Relaxed point defects in ZrMo2O8 (C2/m)

Each is one defect in a periodic cell, named by the atoms that it adds and removes. Nearby atoms may have rearranged, and its site needn't be the most stable one. Unless it was free, the lattice is the bulk crystal's, which may come from another functional.

One O vacancy (Mo12O47Zr6, charge +2), loosely relaxed in r2SCAN+rVV10:
65
Lattice="9.7102 0 -0.1795 4.8551 9.0364 -0.0897 -0.62 0 10.7455" pbc="T T T"
Zr 4.881 9.035 -0.078
O 8.577 7.58 0.349
O 3.724 1.451 0.44
O 8.629 4.574 0.694
O 13.581 7.543 0.741
O 8.723 1.485 0.832
O 3.772 4.455 0.788
O 11.179 6.087 1.197
Mo 8.248 9.034 1.217
O 6.324 2.942 1.285
Mo 8.101 3.043 1.491
O 6.534 9.034 1.542
Mo 3.246 5.989 1.581
O 10.752 3.098 1.825
O 5.898 5.932 1.915
O 9.632 9.033 2.45
O 8.348 3.117 3.175
O 3.494 5.917 3.265
Mo 11.047 3.034 3.504
O 12.647 9.033 3.481
Mo 6.193 5.998 3.594
O 7.973 6.105 3.772
Mo 10.921 9.034 3.774
O 3.117 2.928 3.861
O 10.523 4.565 4.297
O 5.561 7.537 4.276
O 0.699 1.498 4.367
O 5.665 4.47 4.391
O 10.552 7.577 4.625
O 5.7 1.456 4.714
Zr 4.547 9.032 5.274
Zr 4.505 3.119 5.442
Zr 9.36 5.91 5.355
O 13.054 7.607 6.027
O 8.201 1.422 6.122
O 3.424 1.526 6.246
O 8.28 7.503 6.158
O 3.419 4.533 6.347
O 8.274 4.494 6.256
O 10.849 6.006 6.839
O 5.967 9.032 6.76
O 5.993 3.026 6.928
Mo 7.759 9.033 6.921
Mo 7.77 2.925 6.995
O 10.329 2.854 7.088
Mo 2.916 6.103 7.083
O 10.441 9.033 7.143
O 5.474 6.179 7.177
O 8.117 9.033 8.59
O 8.16 2.867 8.661
Mo 10.75 2.922 8.748
O 3.305 6.164 8.749
Mo 5.897 6.114 8.836
Mo 10.773 9.035 8.815
O 7.674 6.015 8.887
O 2.817 3.017 8.978
O 7.71 0 9.089
O 10.248 4.493 9.475
O 5.391 4.545 9.566
O 10.248 7.504 9.573
O 5.391 1.532 9.659
O 5.459 7.603 9.729
O 0.605 1.433 9.823
Zr 9.167 5.913 10.376
Zr 4.312 3.122 10.464

One O vacancy (Mo12O47Zr6, atomic moments summing to 1.7 μB), loosely relaxed in r2SCAN+rVV10:
65
Lattice="9.7102 0 -0.1795 4.8551 9.0364 -0.0897 -0.62 0 10.7455" pbc="T T T"
Zr 4.978 9.033 0.016
O 3.688 1.642 0.735
O 8.624 4.506 0.714
O 8.542 7.375 0.672
O 13.492 7.571 0.72
O 8.634 1.455 0.812
O 3.769 4.514 0.817
O 11.185 6.036 1.302
Mo 8.261 9.033 1.301
O 6.325 2.989 1.391
O 1.556 -0.001 1.539
Mo 8.104 3.002 1.535
Mo 3.254 6.025 1.628
O 10.699 3.04 1.779
O 5.84 5.993 1.87
O 10.202 9.034 1.986
O 8.431 3.051 3.221
O 3.576 5.985 3.315
Mo 11.003 3.018 3.463
O 7.931 0.003 3.625
Mo 6.149 6.016 3.554
Mo 10.99 9.032 3.571
O 7.929 6.064 3.715
O 3.073 2.974 3.806
O 10.505 4.557 4.243
O 5.649 4.479 4.338
O 10.456 7.525 4.344
O 5.621 7.552 4.311
O 0.762 1.482 4.399
O 5.597 1.501 4.437
Zr 14.235 9.034 5.073
Zr 9.374 5.984 5.249
Zr 4.519 3.045 5.336
O 13.107 7.58 6.04
O 8.253 1.447 6.139
O 8.284 4.533 6.19
O 8.299 7.503 6.176
O 3.443 1.527 6.263
O 3.434 4.497 6.285
O 10.86 6.01 6.726
O 6.006 3.017 6.815
O 5.991 9.033 6.764
Mo 7.784 2.978 6.947
Mo 7.767 9.034 6.949
Mo 2.928 6.053 7.034
O 10.326 2.953 7.128
O 5.479 6.084 7.218
O 10.422 9.031 7.208
O 8.093 2.955 8.628
O 3.2 0 8.723
O 3.24 6.082 8.715
Mo 10.747 2.983 8.795
Mo 5.894 6.052 8.885
Mo 10.79 9.035 8.882
O 2.816 3.03 9.042
O 7.673 6.01 8.958
O 12.554 9.035 9.021
O 5.37 4.515 9.639
O 10.231 4.522 9.552
O 5.367 1.523 9.737
O 10.215 7.518 9.658
O 5.389 7.555 9.706
O 0.531 1.483 9.8
Zr 9.12 5.979 10.509
Zr 4.263 3.052 10.593

One O vacancy (Mo12O47Zr6, charge -2), loosely relaxed in r2SCAN+rVV10:
65
Lattice="9.7102 0 -0.1795 4.8551 9.0364 -0.0897 -0.62 0 10.7455" pbc="T T T"
Zr 0.105 0.003 0.064
O 8.606 7.447 0.541
O 3.791 1.583 0.641
O 8.659 4.549 0.713
O 13.527 7.57 0.705
O 8.659 1.481 0.771
O 3.782 4.498 0.793
O 11.203 6.07 1.22
O 6.353 3.007 1.314
Mo 8.195 9.033 1.284
Mo 8.125 3.026 1.512
O 1.528 0.021 1.57
Mo 3.266 6.019 1.602
O 10.736 3.057 1.791
O 5.861 5.964 1.881
O 9.617 9.035 2.458
O 8.405 3.07 3.208
O 3.53 5.971 3.298
Mo 11.028 3.011 3.484
O 12.766 9.011 3.512
Mo 6.168 6.006 3.574
Mo 10.951 9.035 3.709
O 7.942 6.026 3.756
O 3.092 2.958 3.851
O 10.507 4.527 4.294
O 5.631 7.545 4.319
O 0.762 1.464 4.384
O 5.63 4.487 4.373
O 10.495 7.456 4.444
O 5.679 1.577 4.549
Zr 14.183 9.028 5.024
Zr 9.418 5.986 5.297
Zr 4.562 3.034 5.394
O 13.098 7.574 6.042
O 8.248 1.461 6.114
O 8.274 4.532 6.224
O 8.274 7.503 6.163
O 3.424 1.517 6.257
O 3.425 4.498 6.315
O 10.886 5.992 6.813
O 5.951 9.033 6.757
O 6.025 3.031 6.906
Mo 7.723 9.029 6.932
Mo 7.815 2.977 6.986
O 10.328 2.924 7.064
Mo 2.961 6.051 7.081
O 10.464 9.033 7.123
O 5.471 6.094 7.159
O 3.213 0 8.702
O 8.184 2.941 8.673
Mo 10.71 2.979 8.748
O 3.326 6.108 8.767
Mo 5.856 6.056 8.844
Mo 5.946 0.004 8.894
O 7.645 6.001 8.916
O 2.783 3.039 9.007
O 12.572 9.035 8.988
O 10.241 4.53 9.514
O 5.392 4.505 9.606
O 10.24 7.516 9.567
O 5.394 1.529 9.661
O 5.419 7.568 9.717
O 0.568 1.461 9.79
Zr 9.106 5.998 10.436
Zr 4.25 3.044 10.532

One O vacancy (Mo12O47Zr6, charge -1, atomic moments summing to 0.9 μB), loosely relaxed in r2SCAN+rVV10:
65
Lattice="9.7102 0 -0.1795 4.8551 9.0364 -0.0897 -0.62 0 10.7455" pbc="T T T"
Zr 0.11 0.002 0.079
O 8.604 7.446 0.532
O 3.77 1.586 0.625
O 8.644 4.537 0.704
O 13.529 7.562 0.709
O 8.663 1.476 0.79
O 3.782 4.499 0.795
O 11.193 6.059 1.235
O 6.339 2.988 1.327
Mo 3.346 -0.001 1.364
Mo 8.112 3.022 1.511
O 1.537 0.009 1.58
Mo 3.257 6.016 1.6
O 10.732 3.064 1.797
O 5.874 5.964 1.887
O 9.618 9.035 2.459
O 8.393 3.072 3.202
O 3.535 5.964 3.291
Mo 11.038 3.014 3.484
O 12.754 9.023 3.505
Mo 6.182 6.01 3.574
O 7.955 6.045 3.746
Mo 10.942 9.033 3.718
O 3.102 2.97 3.836
O 10.508 4.527 4.292
O 5.626 7.551 4.301
O 0.761 1.474 4.383
O 5.645 4.499 4.382
O 10.514 7.453 4.461
O 5.68 1.578 4.557
Zr 14.179 9.029 5.009
Zr 9.412 5.983 5.293
Zr 4.558 3.04 5.383
O 13.091 7.573 6.034
O 8.243 1.458 6.118
O 3.422 1.52 6.245
O 8.275 4.525 6.221
O 8.276 7.505 6.157
O 3.427 4.503 6.314
O 5.945 9.033 6.744
O 10.875 5.985 6.819
O 6.014 3.039 6.909
Mo 7.716 9.031 6.915
Mo 7.798 2.973 6.976
O 10.331 2.925 7.084
Mo 2.946 6.055 7.068
O 10.471 9.034 7.145
O 5.476 6.105 7.176
O 8.065 9.035 8.591
O 8.176 2.928 8.655
O 3.321 6.106 8.747
Mo 10.724 2.976 8.76
Mo 5.954 0.001 8.913
O 7.656 5.993 8.911
Mo 5.873 6.06 8.853
O 2.795 3.046 9.001
O 12.579 9.035 9.002
O 10.239 4.524 9.515
O 5.391 4.511 9.608
O 10.244 7.512 9.58
O 5.392 1.527 9.668
O 5.423 7.569 9.713
O 0.575 1.463 9.797
Zr 9.11 5.993 10.447
Zr 4.256 3.047 10.536

One O vacancy (Mo12O47Zr6, charge +1, atomic moments summing to 0.8 μB), loosely relaxed in r2SCAN+rVV10:
65
Lattice="9.7102 0 -0.1795 4.8551 9.0364 -0.0897 -0.62 0 10.7455" pbc="T T T"
Zr 4.936 9.032 -0.037
O 8.574 7.464 0.52
O 3.714 1.565 0.607
O 8.63 4.533 0.697
O 13.546 7.551 0.725
O 8.688 1.473 0.818
O 3.775 4.488 0.796
O 11.177 6.064 1.243
O 6.321 2.96 1.334
Mo 8.212 9.034 1.252
Mo 8.099 3.021 1.507
O 6.443 9.03 1.485
Mo 3.246 6.005 1.598
O 10.755 3.079 1.807
O 5.897 5.945 1.897
O 9.943 9.034 2.214
O 8.386 3.086 3.192
O 3.53 5.945 3.283
Mo 11.05 3.029 3.487
O 12.718 9.034 3.475
Mo 6.194 5.998 3.577
O 7.974 6.081 3.748
Mo 10.955 9.032 3.682
O 3.12 2.948 3.839
O 10.525 4.559 4.28
O 5.601 7.541 4.278
O 0.742 1.488 4.368
O 5.667 4.471 4.374
O 10.527 7.563 4.519
O 5.673 1.465 4.612
Zr 14.243 9.031 5.051
Zr 9.377 5.941 5.316
Zr 4.522 3.085 5.407
O 13.083 7.594 6.015
O 8.231 1.432 6.109
O 8.281 4.514 6.228
O 8.288 7.499 6.165
O 3.431 1.526 6.254
O 3.425 4.51 6.32
O 5.966 9.029 6.742
O 10.869 6.01 6.791
O 6.015 3.015 6.883
Mo 7.747 9.031 6.925
Mo 7.794 2.944 6.969
O 10.324 2.906 7.095
Mo 2.938 6.082 7.057
O 5.468 6.124 7.184
O 10.448 9.034 7.169
O 8.152 2.895 8.642
O 8.064 9.031 8.6
O 3.293 6.135 8.73
Mo 10.741 2.957 8.763
Mo 10.796 9.033 8.842
O 7.664 5.997 8.912
Mo 5.887 6.073 8.851
O 2.809 3.032 9.002
O 12.573 9.035 9.012
O 10.236 4.512 9.505
O 5.376 4.521 9.594
O 10.234 7.509 9.597
O 5.377 1.519 9.688
O 5.429 7.574 9.711
O 0.575 1.456 9.804
Zr 9.134 5.955 10.437
Zr 4.279 3.074 10.525

One O vacancy (Mo12O47Zr6, charge +2), loosely relaxed in HSE06:
65
Lattice="9.7102 0 -0.1795 4.8551 9.0364 -0.0897 -0.62 0 10.7455" pbc="T T T"
O 8.541 7.54 0.587
O 3.689 1.505 0.684
O 13.553 7.612 0.71
O 8.692 1.426 0.802
O 8.647 4.529 0.788
O 3.79 4.51 0.879
O 11.21 6.106 1.161
O 6.355 2.935 1.253
Mo 3.921 0.002 1.534
Mo 8.109 2.975 1.496
Mo 3.254 6.067 1.584
O 10.692 2.965 1.882
O 5.838 6.069 1.972
O 10.579 9.033 1.955
O 2.931 0.001 2.875
O 8.274 2.977 3.164
O 3.417 6.067 3.253
Mo 11.08 2.997 3.526
Mo 6.226 6.038 3.616
O 7.993 6.037 3.742
Mo 11.151 9.035 3.695
O 8.016 0.004 3.785
O 3.137 3.001 3.832
O 5.641 4.524 4.346
O 10.499 4.514 4.254
O 5.634 7.515 4.403
O 10.516 7.593 4.389
O 5.657 1.441 4.475
O 0.775 1.522 4.495
Zr 9.393 5.921 5.282
Zr 4.538 3.109 5.371
Zr 4.674 9.034 5.41
O 8.315 7.498 6.12
O 13.151 7.604 6.107
O 8.301 1.428 6.204
O 3.454 1.538 6.209
O 8.345 4.511 6.247
O 3.492 4.523 6.336
O 10.92 6.033 6.694
O 6.067 2.997 6.782
O 6.12 9.034 6.839
Mo 7.894 9.035 6.897
Mo 7.82 2.953 6.97
Mo 2.964 6.08 7.057
O 5.409 0.004 7.157
O 10.324 2.902 7.211
O 5.473 6.137 7.296
O 8.078 2.914 8.643
O 8.214 9.035 8.578
O 3.227 6.121 8.729
Mo 5.661 0.002 8.845
O 7.472 0.002 8.944
Mo 10.692 2.939 8.862
Mo 5.835 6.102 8.948
O 7.59 6.029 9.032
O 2.736 3.01 9.121
O 10.159 4.49 9.561
O 5.303 4.551 9.65
O 10.122 7.522 9.564
O 5.263 1.515 9.656
O 5.346 7.606 9.773
O 0.497 1.436 9.872
Zr 8.858 0.004 10.315
Zr 9.085 5.93 10.487
Zr 4.231 3.115 10.578

One O vacancy (Mo12O47Zr6, charge +1, atomic moments summing to 0.9 μB), loosely relaxed in HSE06:
65
Lattice="9.7102 0 -0.1795 4.8551 9.0364 -0.0897 -0.62 0 10.7455" pbc="T T T"
O 8.582 7.549 0.619
O 3.716 1.529 0.699
O 13.548 7.618 0.681
O 8.688 1.421 0.794
O 8.656 4.531 0.799
O 3.805 4.52 0.885
O 11.229 6.102 1.161
O 6.377 2.955 1.251
Mo 8.129 2.973 1.506
Mo 3.94 0.03 1.59
Mo 3.272 6.079 1.583
O 10.662 2.95 1.871
O 5.82 6.09 1.957
O 5.679 0.021 2.115
O 2.9 0.023 2.895
O 8.293 2.99 3.174
O 3.435 6.104 3.254
Mo 11.058 3.003 3.521
Mo 6.207 6.043 3.608
O 8.104 0.094 3.747
O 7.967 6.009 3.741
O 3.104 3.038 3.811
Mo 11.217 8.957 3.786
O 10.47 4.517 4.241
O 5.624 4.532 4.327
O 5.617 1.5 4.414
O 5.657 7.524 4.415
O 10.415 7.518 4.378
O 0.797 1.537 4.529
Zr 4.6 2.992 5.283
Zr 9.382 5.934 5.28
Zr -0.212 -0.001 5.472
O 13.128 7.567 6.024
O 8.295 1.424 6.233
O 3.426 1.52 6.206
O 8.281 7.483 6.156
O 3.526 4.508 6.292
O 8.322 4.497 6.254
O 10.923 5.98 6.682
O 6.054 2.998 6.809
O 6.087 9.034 6.861
Mo 7.852 9.031 6.907
Mo 7.802 2.953 6.99
Mo 2.974 6.031 7.003
O 10.275 9.032 7.054
O 10.332 2.922 7.225
O 5.515 6.138 7.272
O 3.363 0.01 8.672
O 8.084 2.922 8.665
O 3.277 6.093 8.677
Mo 5.66 0 8.83
O 7.473 0.003 8.932
Mo 10.683 2.966 8.878
Mo 5.816 6.095 8.933
O 2.729 3.033 9.144
O 7.572 6.035 9.062
O 10.13 7.514 9.542
O 5.274 1.521 9.64
O 5.304 4.539 9.637
O 10.149 4.512 9.576
O 5.335 7.61 9.755
O 0.501 1.448 9.88
Zr 8.864 0.015 10.297
Zr 9.063 5.968 10.516
Zr 4.235 3.099 10.589

Mo in place of one Zr atom (Mo13O48Zr5, charge +2), loosely relaxed in r2SCAN+rVV10:
66
Lattice="9.7102 0 -0.1795 4.8551 9.0364 -0.0897 -0.62 0 10.7455" pbc="T T T"
Zr 9.711 6.053 -0.178
Zr 4.855 2.98 -0.089
O 13.624 7.695 0.676
O 8.773 1.33 0.779
O 8.688 4.544 0.834
O 8.614 7.479 0.847
O 3.757 1.544 0.922
O 3.832 4.478 0.939
O 11.332 6.098 1.175
O 6.262 9.027 1.223
O 6.477 2.923 1.264
Mo 8.229 2.97 1.532
Mo 8.077 9.033 1.546
Mo 3.376 6.06 1.621
O 10.619 2.962 1.788
O 5.716 -0.001 1.919
O 5.761 6.07 1.876
O 8.365 2.996 3.225
O 3.341 0.003 3.326
O 3.509 6.045 3.315
Mo 11.029 3.009 3.472
Mo 6.188 0 3.572
O 7.969 0.001 3.648
Mo 6.172 6.027 3.561
O 7.942 6.011 3.672
O 3.088 3.023 3.764
O 10.493 4.539 4.222
O 5.635 1.514 4.342
O 5.634 4.501 4.317
O 10.488 7.525 4.255
O 5.657 7.54 4.358
O 0.798 1.501 4.454
Zr 9.401 6.022 5.19
Zr 4.547 3.011 5.282
Zr 4.547 9.035 5.286
O 13.152 7.531 6.026
O 8.292 1.496 6.12
O 8.312 7.522 6.13
O 3.46 1.505 6.217
O 8.312 4.533 6.158
O 3.453 4.493 6.253
O 10.858 6.01 6.711
O 6.004 3.022 6.803
O 5.982 9.032 6.837
Mo 7.773 3.008 6.915
Mo 7.763 9.033 6.904
Mo 2.918 6.023 7.004
O 10.612 9.03 7.147
O 10.44 2.991 7.163
O 5.582 6.036 7.254
O 8.186 2.966 8.6
O 8.251 9.034 8.556
O 3.327 6.067 8.689
Mo 5.857 0.002 8.929
Mo 10.568 2.973 8.857
Mo 5.714 6.064 8.947
O 7.467 6.114 9.217
O 7.675 0.006 9.257
O 2.611 2.932 9.307
O 10.113 4.556 9.538
O 5.334 1.561 9.627
O 5.258 4.489 9.645
O 10.191 7.484 9.552
O 5.169 7.703 9.698
O 0.317 1.336 9.8
Mo 13.94 9.035 10.474

Mo in place of one Zr atom (Mo13O48Zr5, atomic moments summing to 1.8 μB), loosely relaxed in r2SCAN+rVV10:
66
Lattice="9.7102 0 -0.1795 4.8551 9.0364 -0.0897 -0.62 0 10.7455" pbc="T T T"
Zr 4.854 2.991 -0.088
Mo 4.855 9.035 -0.09
O 13.562 7.652 0.687
O 8.702 1.407 0.766
O 8.665 4.53 0.805
O 8.621 7.486 0.814
O 3.764 1.548 0.904
O 3.805 4.516 0.879
O 11.264 6.078 1.243
O 6.403 2.962 1.34
O 1.445 0.001 1.407
Mo 8.18 2.965 1.525
Mo 8.07 9.034 1.545
Mo 3.329 6.078 1.613
O 10.683 2.987 1.772
O 5.786 0 1.891
O 5.819 6.047 1.864
O 8.43 2.963 3.225
O 8.299 9.033 3.242
O 3.567 6.07 3.313
Mo 11.001 3.009 3.461
Mo 6.165 0.001 3.56
Mo 6.148 6.026 3.552
O 7.942 0.002 3.68
O 7.919 6.007 3.703
O 3.063 3.03 3.797
O 10.48 4.552 4.209
O 10.484 7.511 4.238
O 5.63 1.53 4.323
O 5.623 4.488 4.308
O 5.652 7.557 4.337
O 0.797 1.477 4.43
Zr 9.402 6.023 5.192
Zr 4.544 3.01 5.284
Zr 4.546 9.035 5.284
O 13.15 7.555 6.047
O 8.294 1.476 6.14
O 3.463 1.521 6.238
O 8.323 4.545 6.168
O 8.317 7.504 6.153
O 3.466 4.481 6.268
O 10.883 6.003 6.68
O 6.027 3.026 6.774
O 6.004 9.031 6.8
Mo 7.798 3.008 6.925
Mo 7.781 9.032 6.917
Mo 2.945 6.024 7.015
O 5.65 0.001 7.234
O 10.381 2.963 7.163
O 5.518 6.07 7.251
O 8.129 2.987 8.612
O 8.164 9.033 8.585
O 3.265 6.046 8.704
Mo 5.875 0 8.931
Mo 10.616 2.956 8.864
Mo 5.766 6.069 8.952
O 7.542 6.072 9.138
O 12.5 9.033 9.072
O 2.681 2.955 9.235
O 10.141 4.518 9.597
O 10.183 7.484 9.571
O 5.326 1.549 9.661
O 5.282 4.503 9.672
O 5.244 7.628 9.71
O 0.383 1.382 9.79
Zr 9.092 6.043 10.564

Mo in place of one Zr atom (Mo13O48Zr5, charge -2, atomic moments summing to 3.6 μB), loosely relaxed in r2SCAN+rVV10:
66
Lattice="9.7102 0 -0.1795 4.8551 9.0364 -0.0897 -0.62 0 10.7455" pbc="T T T"
Zr 9.715 6.036 -0.18
Zr 4.852 2.997 -0.089
Mo 4.855 9.035 -0.09
O 8.673 1.461 0.746
O 13.53 7.591 0.678
O 3.784 4.521 0.837
O 8.644 4.527 0.77
O 8.612 7.471 0.797
O 3.756 1.567 0.898
O 11.22 6.07 1.295
O 6.335 9.035 1.3
O 6.363 2.965 1.383
Mo 8.149 2.973 1.519
Mo 8.093 9.034 1.539
Mo 3.296 6.066 1.61
O 10.75 2.979 1.728
O 5.885 6.029 1.814
O 10.62 9.027 1.764
O 8.506 2.968 3.211
O 8.313 9.027 3.239
O 3.65 6.051 3.303
Mo 10.973 3.002 3.434
Mo 10.997 9.031 3.45
Mo 6.111 6.023 3.521
O 12.776 9.023 3.592
O 7.888 5.995 3.738
O 3.039 3.021 3.829
O 10.473 4.559 4.192
O 10.467 7.504 4.213
O 5.612 1.508 4.328
O 5.617 4.457 4.267
O 5.645 7.563 4.332
O 0.789 1.453 4.406
Zr 9.399 6.006 5.19
Zr 4.548 3.028 5.286
Zr 4.546 9.035 5.284
O 8.302 1.47 6.145
O 8.334 7.526 6.148
O 13.158 7.58 6.071
O 8.33 4.577 6.209
O 3.48 1.529 6.263
O 3.474 4.474 6.285
O 10.907 6.013 6.647
O 6.058 3.038 6.739
O 1.171 0.01 6.887
Mo 2.95 0.002 7.027
Mo 7.835 3.01 6.955
Mo 2.973 6.031 7.042
O 5.635 0.006 7.237
O 10.297 2.983 7.174
O 5.441 6.065 7.267
O 3.329 0.006 8.712
O 8.061 3.005 8.663
O 3.197 6.054 8.749
Mo 5.852 -0.001 8.938
Mo 10.65 2.967 8.867
Mo 5.797 6.061 8.958
O 7.583 6.069 9.094
O 12.465 9.035 9.088
O 2.726 2.963 9.182
O 10.162 4.512 9.64
O 10.19 7.465 9.578
O 5.334 1.563 9.679
O 5.301 4.507 9.707
O 5.272 7.574 9.73
O 0.415 1.442 9.799

Mo in place of one Zr atom (Mo13O48Zr5, charge -4), loosely relaxed in r2SCAN+rVV10:
66
Lattice="9.7102 0 -0.1795 4.8551 9.0364 -0.0897 -0.62 0 10.7455" pbc="T T T"
Zr 4.869 2.99 -0.072
O 13.557 7.573 0.675
O 8.705 1.472 0.754
O 3.808 4.544 0.835
O 8.66 4.511 0.76
O 8.605 7.498 0.775
O 3.749 1.551 0.9
O 11.196 6.082 1.318
O 1.426 0.003 1.373
O 6.358 2.959 1.416
Mo 8.157 2.968 1.542
Mo 8.048 9.033 1.547
Mo 3.28 6.072 1.628
O 10.826 2.969 1.706
O 6 6.058 1.81
O 10.702 9.014 1.757
O 8.612 2.971 3.243
O 8.327 9.018 3.248
O 3.739 6.069 3.323
Mo 10.927 3.001 3.418
Mo 11.021 9.031 3.447
Mo 6.105 6.027 3.52
O 7.946 0.007 3.709
O 7.882 5.997 3.803
O 3.005 3.02 3.872
O 5.632 4.426 4.221
O 10.501 4.599 4.178
O 10.486 7.51 4.216
O 5.611 1.514 4.293
O 5.669 7.578 4.348
O 0.813 1.431 4.415
Zr 9.431 5.995 5.2
Zr 4.539 3.031 5.255
Zr -0.269 0.001 5.4
O 13.174 7.614 6.108
O 8.307 1.441 6.178
O 8.35 4.599 6.24
O 8.373 7.519 6.176
O 3.51 1.543 6.286
O 3.488 4.467 6.277
O 10.959 6.022 6.624
O 6.092 3.043 6.672
O 1.246 0.021 6.894
Mo 7.861 3.01 6.963
Mo 3.028 0.002 7.058
Mo 3.03 6.034 7.058
O 5.598 0.024 7.209
O 10.228 2.967 7.172
O 5.38 6.066 7.245
O 7.975 2.996 8.673
O 3.37 0.011 8.759
O 3.175 6.037 8.771
Mo 10.667 9.028 8.84
Mo 10.653 2.948 8.873
Mo 5.77 6.068 8.958
O 7.568 6.085 9.109
O 2.735 2.935 9.196
O 12.437 9.032 9.166
O 10.202 7.421 9.565
O 5.342 1.576 9.703
O 5.281 4.512 9.734
O 10.133 4.477 9.671
O 5.217 7.573 9.742
O 0.357 1.443 9.812
Mo 13.912 9.032 10.466
Zr 9.088 6.035 10.557

Mo in place of one Zr atom (Mo13O48Zr5, charge -1, atomic moments summing to 2.8 μB), loosely relaxed in r2SCAN+rVV10:
66
Lattice="9.7102 0 -0.1795 4.8551 9.0364 -0.0897 -0.62 0 10.7455" pbc="T T T"
Zr 4.852 3 -0.088
Mo 4.855 9.035 -0.09
O 8.678 1.466 0.749
O 13.534 7.585 0.676
O 3.792 4.523 0.848
O 8.65 4.526 0.778
O 8.62 7.483 0.801
O 3.763 1.553 0.894
O 11.217 6.071 1.297
O 1.465 0 1.412
O 6.363 2.968 1.384
Mo 8.147 2.973 1.525
Mo 8.079 9.035 1.539
Mo 3.291 6.068 1.615
O 10.74 2.992 1.758
O 5.877 6.038 1.848
O 5.8 0 1.876
O 8.505 2.967 3.221
O 8.338 9.032 3.24
O 3.648 6.058 3.312
Mo 10.979 3.007 3.453
Mo 6.121 6.026 3.543
Mo 6.15 0 3.553
O 7.926 0.002 3.688
O 7.895 6.009 3.729
O 3.042 3.028 3.824
O 10.479 4.567 4.196
O 10.478 7.506 4.227
O 5.623 1.53 4.315
O 5.627 4.468 4.292
O 5.653 7.574 4.325
O 0.8 1.459 4.418
Zr 9.4 6.015 5.191
Zr 4.546 3.018 5.285
Zr 4.546 9.035 5.284
O 13.146 7.574 6.06
O 3.468 1.527 6.249
O 8.294 1.459 6.152
O 8.319 4.565 6.184
O 8.324 7.503 6.161
O 3.467 4.466 6.281
O 6.051 3.025 6.748
O 10.904 6.005 6.653
O 6.02 9.032 6.79
Mo 7.825 3.008 6.934
Mo 7.796 9.034 6.924
Mo 2.968 6.026 7.024
O 5.61 0.002 7.236
O 10.3 2.976 7.165
O 5.442 6.066 7.255
O 8.07 2.995 8.628
O 8.149 9.033 8.6
O 3.207 6.041 8.718
Mo 5.867 -0.001 8.938
Mo 10.655 2.966 8.862
Mo 5.799 6.061 8.952
O 7.584 6.065 9.093
O 12.48 9.034 9.066
O 2.729 2.962 9.18
O 10.154 4.511 9.628
O 10.184 7.48 9.582
O 5.327 1.552 9.675
O 5.297 4.508 9.699
O 5.268 7.568 9.728
O 0.412 1.449 9.801
Zr 9.094 6.034 10.565

Mo in place of one Zr atom (Mo13O48Zr5, charge +1, atomic moments summing to 0.9 μB), loosely relaxed in r2SCAN+rVV10:
66
Lattice="9.7102 0 -0.1795 4.8551 9.0364 -0.0897 -0.62 0 10.7455" pbc="T T T"
Zr 9.738 6.057 -0.156
O 13.576 7.649 0.679
O 8.77 1.328 0.784
O 8.664 4.54 0.832
O 3.781 1.542 0.888
O 3.848 4.497 0.91
O 8.619 7.475 0.852
O 11.299 6.066 1.219
O 1.442 0.001 1.349
O 6.463 2.915 1.265
Mo 8.212 2.964 1.523
Mo 3.224 0.002 1.632
Mo 3.364 6.069 1.621
O 10.625 2.973 1.786
O 10.61 9.029 1.819
O 5.801 6.063 1.873
O 8.365 2.994 3.22
O 3.383 0.03 3.328
O 3.543 6.071 3.321
Mo 11.026 3.014 3.468
Mo 11.042 9.034 3.478
Mo 6.171 6.036 3.558
O 7.967 0.004 3.66
O 7.942 6.015 3.688
O 3.086 3.032 3.76
O 10.491 4.543 4.222
O 5.64 1.521 4.328
O 5.636 4.502 4.309
O 10.491 7.521 4.253
O 5.669 7.559 4.349
O 0.793 1.506 4.45
Zr 9.402 6.023 5.198
Zr 4.555 3.014 5.272
Zr -0.306 0.003 5.376
O 13.165 7.529 6.026
O 8.287 1.471 6.138
O 8.316 7.519 6.138
O 3.464 1.516 6.213
O 8.317 4.547 6.166
O 3.462 4.487 6.254
O 10.871 6.005 6.706
O 6.021 3.025 6.769
O 5.994 9.035 6.821
Mo 7.791 3.007 6.918
Mo 2.918 0.004 6.993
Mo 2.931 6.021 7.006
O 10.576 9.011 7.137
O 10.377 2.97 7.158
O 5.583 6.038 7.255
O 3.366 0.011 8.65
O 8.124 2.983 8.607
O 3.322 6.064 8.688
Mo 5.865 0.002 8.924
Mo 10.597 2.966 8.856
Mo 5.743 6.081 8.951
O 7.648 0.001 9.216
O 2.664 2.974 9.232
O 7.493 6.128 9.202
O 5.337 1.571 9.613
O 10.102 4.528 9.576
O 10.172 7.491 9.573
O 5.287 4.514 9.658
O 5.18 7.717 9.684
O 0.375 1.395 9.797
Mo 9.088 0.002 10.565
Zr 4.218 2.985 10.627
